Relaxed structures from a DFT study of the reaction Si-O + NH3 → Si-NH2 + H-O of one molecule with one Si-O bond in amorphous SiOₓ with x = 1.75 (modelled as Si40O70)

They can include metastable forms, forms that only their symmetry keeps from distorting, and reference structures, such as a clean host or a free molecule. Many lattices were held, and may come from another functional. Learned potentials proposed many of the starting structures, and made any amorphous part.

A cell of the film with the gas or its products, at a minimum along the reaction's path (3 H, 1 N, 70 O and 40 Si atoms), relaxed in r2SCAN+rVV10:
114
Lattice="11.7661 0.1182 -0.249 0.117 11.8672 0.2287 -0.248 0.2287 11.9931" pbc="T T T"
O 10.799 8.268 0.123
O 5.866 10.868 0.424
O 3.56 0.597 0.667
Si 9.407 7.719 0.738
O 8.34 1.249 0.929
H 1.145 1.84 1.019
O 0.282 5.43 0.955
H 0.208 0.486 1.134
N 1.176 0.817 1.137
O 5.007 8.059 1.069
O 4.577 4.369 1.183
Si 4.958 11.723 1.482
O 8.72 8.885 1.609
O 9.785 6.424 1.66
O 5.871 0.946 1.888
H 1.61 0.634 2.046
Si 11.256 5.823 2.087
Si 7.448 0.742 2.211
Si 5.502 4.691 2.442
O 6.807 3.746 2.453
O 6.055 6.21 2.521
Si 5.438 7.717 2.597
O 4.515 10.713 2.685
O 11.219 4.365 2.819
O 7.853 11.052 2.775
Si 8.036 9.459 2.953
O 6.619 8.695 3.17
O 2.158 7.188 3.37
O 11.614 8.8 3.419
O 7.78 1.615 3.537
O 10.549 1.916 3.67
Si 7.567 3.204 3.775
O 4.606 4.397 3.76
Si 0.577 7.202 3.781
Si 10.508 3.519 4.006
O 8.958 3.967 3.964
Si 3.556 7.718 4.036
O 9.066 9.191 4.187
Si 3.984 10.659 4.198
O 10.792 11.163 4.28
O 3.217 9.26 4.449
Si 10.622 9.563 4.476
O 2.912 11.861 4.457
Si 10.808 0.733 4.761
O 6.719 3.579 5.108
Si 5.147 3.986 5.25
O 5.208 10.701 5.267
O 0.577 0.922 5.414
O 0.468 6.831 5.384
O 3.893 6.879 5.386
O 4.402 2.6 5.63
Si 2.082 0.419 5.655
O 11.076 9.114 5.976
O 9.84 0.817 6.074
Si 11.141 3.999 6.21
Si 4.405 5.828 6.518
O 0.915 4.35 6.609
Si 3.316 2.051 6.717
O 10.045 5.109 6.656
Si 0.363 7.82 6.68
O 6.568 8.843 6.687
Si 5.543 10.102 6.741
O 2.079 10.972 6.8
O 1.832 8.407 7.016
O 7.936 6.54 7.075
O 10.991 2.773 7.278
O 3.184 5.265 7.435
Si 2.212 3.956 7.502
O 5.386 6.618 7.532
O 4.194 9.564 7.473
Si 9.958 1.545 7.552
Si 6.74 7.498 7.596
Si 2.588 9.696 7.624
O 6.182 11.339 7.562
Si 8.925 5.458 7.771
O 11.627 7.206 7.765
O 4.129 1.259 7.9
O 6.659 1.933 8.106
Si 5.602 0.717 8.267
O 8.132 4.128 8.275
O 10.632 0.553 8.631
Si 8.083 2.531 8.617
O 1.75 3.648 9.015
O 9.638 6.139 9.06
O 7.075 7.918 9.11
O 2.171 9.93 9.157
Si 11.053 6.917 9.26
O 10.667 10.138 10.041
O 5.656 12.041 10.01
O 8.158 2.282 10.25
O 0.282 5.79 10.31
Si 10.933 11.718 10.306
Si 2.257 3.124 10.449
O 2.316 1.542 10.518
Si 6.998 8.403 10.648
O 3.678 8.495 10.689
Si 11.231 8.755 10.659
Si 2.403 9.481 10.694
O 7.285 10.008 10.676
O 3.679 3.872 10.757
O 9.713 0.396 11.152
O 1.068 8.717 11.202
Si 6.609 11.405 11.161
O 0.6 11.826 11.185
Si 8.231 1.046 11.343
O 4.917 6.25 11.251
O 8.143 7.609 11.511
Si 4.933 7.872 11.492
Si 1.993 0.381 11.643
O 1.163 3.667 11.562
O 2.734 10.736 11.646
Si 3.854 5.147 11.742
Si 0.937 5.289 11.691
O 2.422 5.906 11.89

A cell of the film after the reaction (3 H, 1 N, 70 O and 40 Si atoms), relaxed in r2SCAN+rVV10:
114
Lattice="11.7661 0.1182 -0.249 0.117 11.8672 0.2287 -0.248 0.2287 11.9931" pbc="T T T"
O 10.746 8.266 0.111
O 5.725 11.043 0.477
Si 9.366 7.705 0.74
N 1.166 0.514 0.841
O 8.461 1.23 0.896
H 0.613 1.363 0.943
O 0.217 5.459 0.898
O 3.745 1.073 1.098
O 5.084 8.037 1.143
O 4.699 4.444 1.235
H 2.786 0.877 1.267
O 8.689 8.86 1.621
H 0.866 11.637 1.622
O 9.765 6.424 1.669
Si 5.018 11.901 1.674
O 6.069 0.974 2.04
Si 11.265 5.875 2.069
Si 7.645 0.745 2.237
O 6.913 3.761 2.507
Si 5.612 4.712 2.509
O 6.163 6.232 2.639
Si 5.504 7.724 2.679
O 4.52 10.794 2.757
O 8.009 11.053 2.796
O 11.29 4.459 2.866
Si 8.088 9.455 2.99
O 6.644 8.756 3.245
O 2.203 7.192 3.392
O 11.69 8.859 3.411
O 8.017 1.638 3.532
O 10.715 1.982 3.572
Si 7.679 3.197 3.816
O 4.701 4.379 3.805
Si 0.611 7.24 3.759
Si 10.605 3.556 4.02
O 9.047 3.995 4.035
Si 3.599 7.71 4.075
O 9.133 9.145 4.197
O 10.762 11.196 4.232
Si 3.959 10.686 4.255
O 3.257 9.249 4.49
Si 10.672 9.594 4.465
O 2.841 11.837 4.508
Si 10.771 0.786 4.676
O 6.784 3.485 5.144
Si 5.216 3.932 5.29
O 5.179 10.759 5.328
O 0.451 6.839 5.356
O 3.935 6.845 5.407
O 0.485 0.855 5.54
Si 2.017 0.402 5.695
O 4.421 2.569 5.656
O 9.645 0.999 5.841
O 11.139 9.163 5.966
Si 11.138 3.941 6.278
Si 4.462 5.801 6.541
Si 3.279 2.047 6.701
O 10.001 5.027 6.692
Si 0.373 7.821 6.661
O 6.575 8.875 6.688
O 0.879 4.357 6.756
Si 5.542 10.127 6.777
O 2.091 10.96 6.857
O 1.859 8.369 6.999
O 8.001 6.623 7.127
O 10.932 2.673 7.309
Si 9.723 1.567 7.381
O 3.223 5.253 7.447
Si 2.239 3.954 7.542
O 5.44 6.615 7.543
O 4.209 9.546 7.511
Si 6.763 7.546 7.615
Si 2.599 9.658 7.629
O 6.176 11.357 7.616
O 11.6 7.211 7.739
Si 8.91 5.461 7.801
O 4.037 1.209 7.892
O 6.515 2 8.144
O 10.057 0.287 8.31
Si 5.521 0.73 8.29
O 8.005 4.203 8.3
Si 7.965 2.597 8.581
O 1.848 3.612 9.063
O 9.689 6.059 9.096
O 7.053 8.016 9.126
Si 11.092 6.866 9.248
O 2.158 9.836 9.16
O 10.53 9.996 9.927
Si 10.616 11.602 9.981
O 5.553 12.061 10.03
O 8.133 2.298 10.203
O 0.392 5.792 10.27
Si 2.287 3.121 10.526
O 0.368 11.941 10.455
O 2.335 1.53 10.601
Si 11.171 8.693 10.641
Si 6.947 8.45 10.678
Si 2.332 9.499 10.721
O 7.174 10.061 10.794
O 3.703 3.848 10.871
O 3.636 8.591 10.868
O 4.86 6.287 11.24
O 0.991 8.752 11.225
Si 6.491 11.481 11.215
O 9.701 12.154 11.196
Si 1.463 0.343 11.254
Si 8.183 1.057 11.295
O 8.094 7.624 11.513
O 1.144 3.662 11.572
Si 4.917 7.892 11.553
O 2.478 10.866 11.584
Si 0.943 5.279 11.7
Si 3.871 5.154 11.817
O 2.422 5.873 11.999

A cell of the film with the gas or its products, at a minimum along the reaction's path (3 H, 1 N, 70 O and 40 Si atoms), relaxed in r2SCAN+rVV10:
114
Lattice="11.7661 0.1182 -0.249 0.117 11.8672 0.2287 -0.248 0.2287 11.9931" pbc="T T T"
O 10.809 8.245 0.11
O 5.875 10.848 0.416
O 3.578 0.594 0.636
Si 9.418 7.708 0.737
O 8.338 1.245 0.927
H 1.089 1.854 0.933
O 0.292 5.409 0.967
N 1.199 0.847 1.128
O 4.987 8.044 1.053
H 0.259 0.451 1.19
O 4.553 4.37 1.18
Si 4.964 11.709 1.465
O 8.747 8.886 1.606
O 9.791 6.413 1.661
O 5.871 0.932 1.877
H 1.678 0.764 2.029
Si 11.256 5.802 2.092
Si 7.446 0.737 2.208
O 6.784 3.742 2.447
Si 5.481 4.69 2.438
O 6.039 6.206 2.515
Si 5.429 7.716 2.582
O 4.505 10.705 2.665
O 11.209 4.34 2.814
O 7.861 11.049 2.771
Si 8.041 9.454 2.942
O 6.621 8.692 3.135
O 2.156 7.18 3.367
O 11.604 8.774 3.423
O 7.759 1.613 3.536
O 10.517 1.894 3.678
Si 7.549 3.204 3.768
O 4.588 4.398 3.758
Si 0.576 7.182 3.783
Si 10.49 3.501 4.002
O 8.944 3.962 3.953
Si 3.551 7.723 4.029
O 9.057 9.182 4.187
Si 3.992 10.653 4.184
O 10.804 11.14 4.29
O 3.202 9.266 4.433
Si 10.615 9.541 4.481
O 2.946 11.872 4.463
Si 10.816 0.715 4.761
O 6.707 3.588 5.101
Si 5.134 3.992 5.247
O 5.232 10.665 5.235
O 0.591 0.933 5.374
O 0.475 6.81 5.385
O 3.896 6.894 5.383
Si 2.089 0.422 5.648
O 4.395 2.606 5.635
O 11.06 9.08 5.98
O 9.871 0.781 6.092
Si 11.134 3.989 6.2
Si 4.392 5.835 6.515
O 0.909 4.334 6.594
O 10.04 5.105 6.645
Si 3.314 2.052 6.725
Si 0.363 7.8 6.678
O 6.568 8.83 6.696
Si 5.544 10.091 6.723
O 2.056 10.973 6.786
O 1.826 8.406 7.005
O 7.912 6.512 7.062
O 10.988 2.768 7.272
O 3.164 5.272 7.423
O 4.184 9.57 7.445
Si 2.203 3.956 7.499
O 5.367 6.618 7.541
O 6.173 11.337 7.538
Si 9.976 1.527 7.562
Si 6.732 7.482 7.599
Si 2.579 9.699 7.607
Si 8.917 5.445 7.758
O 11.645 7.177 7.766
O 4.134 1.263 7.906
O 6.671 1.914 8.1
Si 5.606 0.706 8.258
O 8.144 4.107 8.269
Si 8.093 2.511 8.616
O 10.672 0.561 8.651
O 1.74 3.656 9.014
O 9.621 6.147 9.041
O 7.082 7.891 9.112
O 2.173 9.933 9.142
Si 11.044 6.905 9.253
O 10.666 10.129 10.035
O 5.664 12.017 9.997
O 8.159 2.271 10.249
O 0.243 5.764 10.319
Si 10.938 11.705 10.319
Si 2.247 3.112 10.441
O 2.29 1.528 10.497
Si 7.001 8.384 10.648
Si 11.237 8.745 10.646
O 3.683 8.488 10.663
Si 2.41 9.477 10.676
O 7.292 9.989 10.67
O 3.673 3.848 10.757
O 9.708 0.38 11.152
O 4.908 6.235 11.236
O 1.075 8.71 11.182
Si 6.616 11.387 11.152
O 0.597 11.791 11.225
Si 8.23 1.035 11.343
O 8.142 7.595 11.52
Si 4.928 7.858 11.477
Si 2 0.372 11.637
O 1.156 3.65 11.56
O 2.75 10.73 11.627
Si 3.843 5.135 11.73
Si 0.925 5.272 11.687
O 2.41 5.896 11.857

A cell of the film with the gas or its products, at a minimum along the reaction's path (3 H, 1 N, 70 O and 40 Si atoms), relaxed in r2SCAN+rVV10:
114
Lattice="11.7661 0.1182 -0.249 0.117 11.8672 0.2287 -0.248 0.2287 11.9931" pbc="T T T"
Si 2.537 0.33 -0.043
O 10.781 8.334 0.078
O 5.863 10.831 0.522
N 1.008 0.62 0.675
Si 9.422 7.76 0.736
O 8.476 1.169 0.895
O 0.237 5.468 0.906
O 3.741 0.649 0.978
H 0.837 1.542 1.067
O 4.663 4.423 1.205
O 5.066 8.068 1.193
H 0.733 11.772 1.509
O 8.741 8.923 1.611
O 9.823 6.494 1.685
Si 5.131 11.689 1.694
O 6.06 0.927 1.985
Si 11.304 5.898 2.084
Si 7.645 0.72 2.236
O 6.877 3.732 2.478
Si 5.575 4.683 2.488
O 6.135 6.196 2.62
Si 5.526 7.706 2.706
O 11.297 4.479 2.878
O 4.666 10.675 2.862
O 7.982 11.039 2.861
Si 8.128 9.439 3.007
O 6.716 8.683 3.263
O 2.252 7.203 3.376
O 11.741 8.861 3.41
O 7.991 1.636 3.515
O 10.716 1.988 3.535
Si 7.664 3.198 3.788
O 4.675 4.336 3.79
Si 0.668 7.249 3.775
Si 10.592 3.557 4.006
O 9.033 3.998 3.984
Si 3.633 7.687 4.11
O 9.186 9.125 4.199
O 10.783 11.193 4.192
Si 4.016 10.642 4.333
Si 10.72 9.596 4.459
O 2.891 11.801 4.499
Si 10.782 0.786 4.633
O 3.303 9.214 4.577
O 6.781 3.49 5.123
Si 5.204 3.901 5.278
O 3.911 6.789 5.428
O 0.549 6.876 5.382
O 5.2 10.76 5.435
O 0.506 0.845 5.484
Si 2.032 0.377 5.67
O 4.443 2.523 5.66
O 9.635 0.995 5.776
O 11.196 9.187 5.963
Si 11.114 3.896 6.281
Si 4.444 5.745 6.556
Si 3.29 2.005 6.697
O 0.863 4.299 6.746
O 9.996 4.99 6.72
Si 0.41 7.841 6.696
O 6.564 8.847 6.767
O 2.093 10.939 6.835
Si 5.556 10.115 6.88
O 7.994 6.586 7.14
O 1.865 8.382 7.154
Si 9.668 1.527 7.333
O 10.9 2.613 7.29
Si 2.222 3.894 7.532
O 3.207 5.194 7.464
O 5.429 6.557 7.549
Si 6.749 7.486 7.649
O 4.212 9.562 7.609
O 11.572 7.196 7.725
Si 2.603 9.706 7.714
O 6.204 11.336 7.723
Si 8.916 5.443 7.833
O 4.029 1.168 7.903
O 6.481 1.995 8.231
O 8.011 4.188 8.346
Si 5.501 0.713 8.364
O 10.005 12.06 8.449
Si 7.958 2.577 8.599
O 1.816 3.511 9.043
O 9.694 6.069 9.115
O 7.028 7.896 9.175
O 2.182 10.007 9.233
Si 11.103 6.874 9.252
O 10.715 10.031 9.843
Si 10.58 11.636 9.898
O 0.073 0.446 10.121
O 5.492 12.044 10.113
O 8.176 2.259 10.214
O 0.402 5.785 10.264
Si 2.322 3.147 10.514
Si 11.253 8.729 10.624
O 2.514 1.577 10.715
Si 6.975 8.435 10.693
O 7.228 10.048 10.673
O 3.709 3.969 10.784
Si 2.368 9.599 10.777
O 3.694 8.699 10.873
H 0.153 0.743 11.071
O 1.067 8.762 11.246
Si 6.525 11.419 11.202
O 9.621 12.004 11.16
Si 8.183 1.005 11.29
O 4.877 6.36 11.279
O 8.133 7.641 11.536
O 1.203 3.693 11.582
Si 4.935 7.964 11.595
Si 0.964 5.306 11.701
O 2.514 10.889 11.729
Si 3.87 5.221 11.798
O 2.427 5.941 11.997

A cell of the film after the reaction (3 H, 1 N, 70 O and 40 Si atoms), relaxed in r2SCAN+rVV10:
114
Lattice="11.7661 0.1182 -0.249 0.117 11.8672 0.2287 -0.248 0.2287 11.9931" pbc="T T T"
Si 2.442 0.278 -0.045
O 10.769 8.265 0.116
O 5.895 10.884 0.515
H 0.136 0.501 0.599
Si 9.39 7.726 0.763
N 1.086 0.431 0.933
O 3.694 0.661 0.929
O 8.451 1.208 0.911
O 0.207 5.471 0.904
O 4.668 4.388 1.217
O 5.035 8.07 1.153
O 8.725 8.913 1.619
O 9.783 6.46 1.715
Si 5.095 11.731 1.656
H 1.2 0.82 1.86
O 6.021 0.964 1.983
Si 11.281 5.885 2.088
Si 7.604 0.743 2.241
O 6.893 3.756 2.495
Si 5.578 4.689 2.489
O 6.115 6.213 2.589
Si 5.493 7.718 2.672
O 4.647 10.703 2.825
O 7.95 11.055 2.837
O 11.296 4.466 2.882
Si 8.093 9.455 2.997
O 6.675 8.702 3.235
O 2.221 7.211 3.39
O 11.691 8.848 3.419
O 7.962 1.64 3.534
O 10.697 1.981 3.564
Si 7.664 3.209 3.808
O 4.683 4.356 3.799
Si 0.634 7.245 3.776
Si 10.597 3.554 4.017
O 9.039 3.994 4.016
Si 3.612 7.699 4.1
O 9.138 9.151 4.205
O 10.766 11.194 4.226
Si 4.018 10.656 4.302
Si 10.682 9.595 4.465
O 2.904 11.824 4.5
O 3.296 9.233 4.556
Si 10.786 0.782 4.659
O 6.785 3.515 5.141
Si 5.208 3.923 5.287
O 3.907 6.811 5.426
O 0.512 6.865 5.383
O 5.211 10.757 5.401
O 0.519 0.86 5.487
Si 2.047 0.397 5.669
O 4.456 2.538 5.666
O 9.668 0.985 5.836
O 11.159 9.178 5.97
Si 11.143 3.925 6.279
Si 4.444 5.769 6.556
Si 3.309 2.022 6.709
O 0.894 4.321 6.739
O 10.021 5.014 6.718
Si 0.391 7.842 6.687
O 6.577 8.856 6.756
O 2.091 10.966 6.847
Si 5.56 10.119 6.85
O 8.006 6.595 7.133
O 1.858 8.393 7.101
O 10.94 2.652 7.308
Si 9.721 1.557 7.374
Si 2.24 3.91 7.547
O 3.22 5.215 7.484
O 5.437 6.578 7.543
Si 6.762 7.499 7.642
O 4.212 9.564 7.575
O 11.585 7.218 7.742
Si 2.604 9.7 7.681
O 6.204 11.34 7.697
Si 8.932 5.457 7.827
O 4.049 1.178 7.915
O 6.514 2.002 8.185
O 10.054 0.279 8.311
Si 5.533 0.723 8.348
O 8.034 4.195 8.333
Si 7.976 2.588 8.599
O 1.81 3.505 9.044
O 9.702 6.078 9.116
O 7.049 7.906 9.168
O 2.166 9.992 9.202
Si 11.106 6.89 9.263
H 0.999 12.027 9.709
O 10.539 10.016 9.946
Si 10.644 11.619 9.984
O 5.579 12.071 10.102
O 8.163 2.273 10.216
O 0.415 5.816 10.274
Si 2.271 3.113 10.533
O 0.404 11.994 10.47
O 2.407 1.53 10.684
Si 6.963 8.419 10.695
Si 11.208 8.725 10.66
O 7.246 10.028 10.7
O 3.672 3.908 10.821
O 3.638 8.595 10.816
Si 2.369 9.582 10.757
O 9.678 0.327 11.008
O 1.019 8.835 11.239
Si 6.581 11.423 11.207
Si 8.236 1.039 11.31
O 4.864 6.308 11.282
O 1.147 3.688 11.568
O 8.099 7.614 11.56
Si 4.902 7.92 11.562
O 2.655 10.879 11.645
Si 0.946 5.296 11.712
Si 3.853 5.174 11.815
O 2.416 5.904 12.032

A cell of the film with the gas or its products, at a minimum along the reaction's path (3 H, 1 N, 70 O and 40 Si atoms), relaxed in r2SCAN+rVV10:
114
Lattice="11.7108 -0.0934 -0.024 -0.0935 11.9076 -0.0671 -0.0239 -0.0672 11.7924" pbc="T T T"
Si 10.51 4.731 0.14
O 1.141 8.435 0.143
O 2.072 5.908 0.239
Si 7.864 6.023 0.23
O 11.179 6.214 0.285
O 4.062 4.205 0.427
Si 5.668 4.029 0.542
Si 8.325 0.364 0.618
O 8.963 4.884 0.598
O 6.393 5.474 0.585
O 0.073 1.23 0.699
O 10.523 10.035 0.807
Si 6.25 10.016 0.92
O 6.81 11.546 0.923
O 8.177 7.371 1.043
O 11.289 3.708 1.087
O 4.771 9.949 1.595
Si 0.262 2.472 1.7
O 1.857 2.677 1.897
O 8.894 1.064 1.975
O 5.927 3.306 1.982
Si 7.681 8.541 2.039
Si 10.418 9.883 2.42
O 2.61 8.751 2.678
O 8.984 9.202 2.751
O -0.072 9.049 2.917
Si 3.815 9.828 2.875
O 11.169 1.967 3.036
O 3.123 11.277 3.132
Si 9.93 0.93 3.228
Si 2.784 3.11 3.163
O 6.759 7.888 3.2
O 10.44 11.322 3.179
Si 5.062 3.651 3.326
O 5.095 5.258 3.63
Si 1.274 8.482 3.585
O 2.064 4.465 3.671
O 1.082 6.904 3.894
O 4.748 9.389 4.139
O 2.645 1.845 4.207
Si 3.335 0.405 4.433
Si 5.868 8.247 4.506
O 9.156 1.311 4.604
O 5.712 2.956 4.653
Si 1.837 5.696 4.67
O 4.914 0.524 4.758
Si 4.852 6.202 4.944
O 1.503 9.278 4.965
O 3.246 6.287 5.223
Si 5.841 1.606 5.56
O 6.907 8.836 5.621
O 2.419 11.704 5.614
Si 8.106 0.987 5.81
O 0.974 5.051 5.875
O 8.079 11.265 5.891
Si 2.008 10.233 6.128
O 5.545 5.492 6.209
Si 7.184 10.11 6.58
H 1.816 1.615 6.865
O 3.298 9.576 6.852
O 5.732 10.755 6.877
O 5.173 1.769 7.056
O 8.577 1.738 7.202
O 0.806 10.509 7.184
O 7.151 3.94 7.544
Si 0.964 4.736 7.469
H 0.382 1.776 7.631
Si 6.265 5.287 7.616
O 0.835 7.956 7.604
Si 4.447 10.289 7.733
N 1.349 1.461 7.761
O 11.259 3.899 7.821
H 1.305 0.451 7.917
O 7.221 6.56 7.933
O 2.091 3.731 8.027
O 7.88 9.71 7.971
Si 0.314 9.361 8.221
Si 8.204 2.927 8.296
O 10.434 9.296 8.282
O 3.864 11.667 8.343
Si 4.724 1.195 8.518
Si 1.415 6.704 8.463
O 9.687 5.843 8.559
O 3.039 6.826 8.625
Si 10.05 4.27 8.841
O 5.152 5.154 8.776
O 4.943 9.237 8.825
Si 8.978 9.03 8.94
Si 8.431 6.788 8.999
O 3.686 2.166 9.232
Si 2.1 2.533 9.252
O 6.016 1.014 9.49
Si 4.08 6.027 9.62
O 1.058 9.612 9.614
O 0.728 6.764 9.931
O 1.323 1.334 10.158
Si 7.048 2.083 10.175
O 10.527 4.124 10.396
O 7.926 6.248 10.44
O 4.87 7.202 10.442
Si 4.755 8.808 10.364
O 8.967 9.701 10.419
O 1.978 3.648 10.522
O 10.883 11.504 10.485
O 3.334 9.334 10.91
O 6.202 3.155 11.057
Si 1.756 9.594 11.069
Si 0.62 0.372 11.207
O 8.05 1.386 11.239
Si 2.946 4.76 11.175
O 5.979 9.458 11.186
Si 9.74 10.756 11.389
Si 0.848 6.816 11.542
O 1.499 11.071 11.676

A cell of the film with the gas or its products, at a minimum along the reaction's path (3 H, 1 N, 70 O and 40 Si atoms), relaxed in r2SCAN+rVV10:
114
Lattice="11.7108 -0.0934 -0.024 -0.0935 11.9076 -0.0671 -0.0239 -0.0672 11.7924" pbc="T T T"
Si 10.544 4.732 0.121
O 1.134 8.458 0.128
Si 7.867 6.021 0.282
O 11.2 6.22 0.282
O 2.113 5.96 0.36
O 0.162 1.318 0.533
O 4.102 4.215 0.536
O 8.989 4.877 0.547
Si 8.353 0.339 0.643
Si 5.711 4.002 0.639
O 6.425 5.447 0.706
O 10.582 10.071 0.846
Si 6.272 9.997 0.983
O 6.839 11.524 0.967
O 11.325 3.73 1.088
O 8.211 7.342 1.121
Si 0.293 2.468 1.653
O 4.794 9.938 1.661
O 1.888 2.668 1.88
O 8.966 1.029 1.971
O 5.949 3.255 2.065
Si 7.713 8.527 2.102
Si 10.46 9.889 2.461
O 2.637 8.694 2.703
O 9.029 9.194 2.773
Si 3.826 9.79 2.934
O 11.202 1.932 2.971
O -0.033 9.041 2.951
Si 2.787 3.084 3.174
O 3.122 11.23 3.207
O 10.458 11.309 3.241
Si 9.96 0.92 3.276
O 6.81 7.884 3.285
Si 5.061 3.623 3.392
Si 1.301 8.444 3.623
O 2.071 4.455 3.653
O 5.12 5.234 3.68
O 1.06 6.87 3.957
O 2.615 1.813 4.199
O 4.76 9.349 4.196
Si 3.296 0.382 4.497
O 9.024 1.354 4.535
Si 5.893 8.228 4.577
O 5.674 2.943 4.737
Si 1.851 5.656 4.691
O 4.866 0.515 4.856
Si 4.859 6.18 4.989
O 1.588 9.233 4.989
O 3.249 6.287 5.219
Si 5.808 1.593 5.642
H 0.732 1.569 5.659
O 6.9 8.834 5.712
O 2.364 11.704 5.673
Si 8.085 0.995 5.815
N 11.523 1.161 5.94
O 1.078 4.92 5.913
O 8.068 11.273 5.893
Si 1.992 10.221 6.168
H 11.048 1.97 6.337
O 5.463 5.447 6.289
Si 7.191 10.136 6.632
H 11.683 0.508 6.707
O 3.291 9.603 6.923
O 5.74 10.784 6.947
O 5.153 1.792 7.145
O 8.573 1.739 7.212
O 0.73 10.364 7.162
Si 0.922 4.555 7.484
O 7.145 3.919 7.558
O 0.843 7.773 7.62
O 11.102 3.995 7.721
Si 6.234 5.242 7.666
Si 4.445 10.313 7.791
O 1.782 3.279 8.047
O 7.148 6.545 7.974
O 7.928 9.771 8.014
Si 0.319 9.203 8.204
Si 8.187 2.904 8.324
O 10.445 9.11 8.344
O 3.857 11.68 8.428
Si 1.472 6.545 8.483
Si 4.713 1.201 8.597
O 3.095 6.698 8.61
O 9.602 5.856 8.676
Si 9.996 4.281 8.866
O 5.172 5.061 8.875
O 4.961 9.253 8.871
Si 8.965 9 8.983
Si 8.334 6.798 9.062
O 3.701 2.195 9.352
Si 2.147 2.592 9.479
O 5.998 1.008 9.572
O 1.117 9.492 9.562
Si 4.126 5.999 9.68
O 1.242 1.305 9.889
O 0.84 6.647 9.971
Si 7.051 2.072 10.228
O 10.598 4.109 10.38
Si 4.783 8.811 10.404
O 10.862 11.47 10.444
O 7.802 6.291 10.503
O 4.897 7.201 10.459
O 8.995 9.643 10.475
O 2.015 3.686 10.677
O 3.358 9.318 10.956
Si 1.776 9.585 11.023
Si 0.608 0.375 11.063
O 6.221 3.143 11.136
O 6.001 9.436 11.246
O 8.067 1.365 11.268
Si 3.002 4.822 11.318
Si 9.759 10.731 11.413
O 1.527 11.109 11.52
Si 0.88 6.824 11.577

A cell of the film after the reaction (3 H, 1 N, 70 O and 40 Si atoms), relaxed in r2SCAN+rVV10:
114
Lattice="11.7108 -0.0934 -0.024 -0.0935 11.9076 -0.0671 -0.0239 -0.0672 11.7924" pbc="T T T"
Si 10.41 4.476 -0.024
O 11.181 5.888 0.193
Si 7.842 5.971 0.216
O 1.01 8.122 0.15
O 2.114 5.714 0.256
O 1.577 10.685 0.281
O 4.079 3.998 0.378
Si 8.441 0.437 0.454
O 8.891 4.749 0.477
O 6.352 5.434 0.543
Si 5.69 3.957 0.578
O 6.963 11.526 0.696
O 11.114 3.308 0.806
O 10.39 9.965 0.819
Si 6.345 10.03 0.87
O 0.261 0.898 1.055
O 8.162 7.258 1.124
O 4.882 10.177 1.57
Si 0.219 2.36 1.743
O 8.87 1.218 1.819
O 1.756 2.832 1.9
O 5.886 3.36 2.078
Si 7.69 8.494 2.066
Si 10.331 9.928 2.44
O 2.643 8.988 2.55
O 9.005 9.079 2.828
Si 3.863 10.036 2.801
O -0.024 9.329 2.943
O 11.07 2.022 3.079
O 10.183 11.387 3.131
O 3.152 11.464 3.087
Si 9.781 1.025 3.162
Si 2.672 3.222 3.197
O 6.677 7.926 3.195
Si 4.954 3.751 3.37
O 1.14 7.065 3.525
Si 1.332 8.666 3.469
O 1.923 4.549 3.718
O 4.991 5.357 3.665
O 4.74 9.538 4.082
O 2.532 1.929 4.183
Si 3.216 0.506 4.463
O 8.935 1.43 4.478
Si 1.688 5.914 4.516
Si 5.777 8.337 4.484
O 5.566 3.054 4.709
O 4.765 0.603 4.918
Si 4.704 6.323 4.959
O 1.59 9.236 4.961
O 3.091 6.416 5.187
Si 5.734 1.71 5.606
O 0.569 5.602 5.645
O 6.812 8.884 5.622
O 2.236 11.741 5.557
Si 7.975 1.037 5.731
O 7.974 11.316 5.748
Si 2.032 10.248 6.119
O 5.385 5.655 6.262
Si 7.219 10.139 6.555
O 2.019 3.688 6.719
O 3.413 9.688 6.762
Si 0.884 4.796 7.03
O 8.514 1.729 7.125
O 5.166 1.909 7.134
O 5.845 10.773 7.117
H 1.869 2.822 7.187
O 7.186 4.006 7.284
O 0.914 10.421 7.282
Si 6.256 5.303 7.55
O 11.261 3.985 7.64
O 1.056 7.877 7.687
O 8.153 9.713 7.787
Si 4.454 10.339 7.803
O 7.183 6.579 7.951
H 1.163 0.792 8.144
Si 8.17 2.992 8.13
H 0.256 2.169 8.35
Si 0.513 9.254 8.33
O 3.854 11.743 8.35
N 1.19 1.776 8.415
Si 1.548 6.501 8.39
O 10.635 9.113 8.428
Si 4.741 1.249 8.549
O 9.663 5.874 8.527
O 3.167 6.576 8.562
Si 10.032 4.287 8.659
O 5.274 4.946 8.791
Si 9.095 9.028 8.902
O 4.733 9.265 8.949
Si 8.413 6.817 8.996
O 3.715 2.22 9.318
O 6.049 1.036 9.484
Si 4.193 5.846 9.599
O 1.27 9.503 9.731
Si 2.167 2.115 9.778
O 0.86 6.449 9.87
Si 7.102 2.13 10.093
O 10.44 3.971 10.206
O 5.006 7.052 10.336
O 9.026 9.841 10.309
Si 4.767 8.643 10.427
O 1.92 3.558 10.489
O 7.937 6.302 10.454
O 11.186 11.411 10.621
O 1.963 0.923 10.848
O 8.222 1.401 11.01
O 6.298 3.059 11.153
Si 2.989 4.618 11.159
O 3.37 8.913 11.185
Si 1.805 9.261 11.242
O 6.011 9.303 11.207
Si 9.847 10.784 11.35
Si 0.84 6.516 11.489
Si 0.872 0.026 11.612
